Relaxed crystal structures

Mn7O8 (Fm-3m), relaxed in r2SCAN:
{"group": "Fm-3m", "cell": {"a": 8.737}, "sites": [["Mn", "4a", 0, 0, 0], ["Mn", "24d", 0, 0.25, 0.25], ["O", "8c", 0.25, 0.25, 0.25], ["O", "24e", 0.2202, 0, 0]]}

LiCaMn6O8 (Fm-3m), relaxed in r2SCAN:
{"group": "Fm-3m", "cell": {"a": 8.787}, "sites": [["Ca", "4a", 0, 0, 0], ["Li", "4b", 0.5, 0.5, 0.5], ["Mn", "24d", 0, 0.25, 0.25], ["O", "8c", 0.25, 0.25, 0.25], ["O", "24e", 0.2564, 0, 0]]}

LiMgMn6O8 (Fm-3m), relaxed in r2SCAN:
{"group": "Fm-3m", "cell": {"a": 8.672}, "sites": [["Mg", "4a", 0, 0, 0], ["Li", "4b", 0.5, 0.5, 0.5], ["Mn", "24d", 0, 0.25, 0.25], ["O", "8c", 0.25, 0.25, 0.25], ["O", "24e", 0.2437, 0, 0]]}

Mn5VO8 (F-43m), relaxed in r2SCAN:
{"group": "F-43m", "cell": {"a": 8.502}, "sites": [["V", "4a", 0, 0, 0], ["Mn", "4c", 0.25, 0.25, 0.25], ["Mn", "16e", 0.6223, 0.6223, 0.6223], ["O", "16e", 0.3851, 0.3851, 0.3851], ["O", "16e", 0.8733, 0.8733, 0.8733]]}

Mn5GeO8 (C2), relaxed in r2SCAN:
{"group": "C2", "cell": {"a": 8.356, "b": 8.311, "c": 6.105, "beta": 132.57}, "sites": [["Mn", "2a", 0, 0, 0], ["Mn", "4c", 0.0078, 0.3825, 0.7534], ["Mn", "4c", 0.2393, 0.1359, 0.7235], ["Ge", "2b", 0, 0.7695, 0.5], ["O", "4c", 0.0231, 0.6416, 0.2861], ["O", "4c", 0.0248, 0.1338, 0.7521], ["O", "4c", 0.2388, 0.3625, 0.7258], ["O", "4c", 0.2414, 0.892, 0.742]]}
